Relaxed point defects in K4ZnO3 (P-1)

Each is one defect in a periodic cell, named by the atoms that it adds and removes. Nearby atoms may have rearranged, and its site needn't be the most stable one. Unless it was free, the lattice is the bulk crystal's, which may come from another functional.

One interstitial O atom (K32O25Zn8), relaxed in r2SCAN with the lattice free:
65
Lattice="3.9284 -8.3575 -0.0279 2.7837 5.8367 -10.707 17.7081 -8.3673 0.003" pbc="T T T"
K 5.81 0.386 -10.557
K 12.666 0.378 -10.544
Zn 9.478 -0.418 -10.325
Zn 20.508 -8.788 -10.094
O 6.219 3.022 -9.668
O 17.066 -5.148 -9.617
O 7.871 -0.974 -9.598
O 14.782 -0.892 -9.605
K 12.519 -3.094 -9.519
K 19.284 -2.986 -9.413
O 11.001 -1.111 -8.981
O 21.851 -8.998 -8.757
O 10.795 0.362 -8.732
K 12.229 -6.481 -8.553
K 19.04 -6.454 -8.578
K 9.058 -3.154 -8.569
K 15.924 -3.028 -8.474
O 6.829 -4.408 -7.682
O 13.671 -4.321 -7.616
K 4.814 1.924 -7.544
K 15.703 -6.086 -7.409
K 16.907 -9.126 -7.29
K 6.218 -0.934 -7.197
K 9.511 -0.559 -6.667
K 20.303 -8.89 -6.624
O 11.284 -7.178 -6.259
K 22.194 -12.806 -6.246
O 18.193 -7.138 -6.226
K 11.322 -4.468 -6.236
Zn 7.466 -3.758 -6.016
Zn 14.288 -3.685 -5.945
O 19.966 -11.385 -5.713
O 9.17 -3.013 -5.733
O 15.325 -7.926 -5.015
O 4.491 0.429 -4.996
Zn 10.135 -7.2 -4.746
Zn 17.032 -7.178 -4.723
K 6.253 -6.461 -4.46
K 13.128 -6.465 -4.514
O 6.306 -3.772 -4.508
O 13.158 -3.773 -4.43
K 14.968 -10.377 -4.077
K 4.149 -2.019 -4.065
K 18.252 -10.004 -3.595
K 7.428 -1.666 -3.53
K 19.654 -12.855 -3.183
K 8.865 -4.512 -3.21
O 10.773 -6.569 -3.074
O 17.635 -6.53 -3.046
K 8.502 -7.824 -2.227
K 15.366 -7.763 -2.234
K 5.412 -4.446 -2.192
K 12.282 -4.492 -2.116
O 13.389 -10.356 -1.972
O 2.548 -1.939 -1.968
K 11.956 -8.029 -1.254
K 0.967 0.234 -1.253
O 9.643 -10.06 -1.21
O 16.539 -9.936 -1.155
O 7.479 -5.62 -1.161
O 18.275 -13.957 -1.072
Zn 14.762 -10.441 -0.661
Zn 3.925 -2.152 -0.668
K 18.622 -11.324 -0.165
K 11.784 -11.384 -0.14
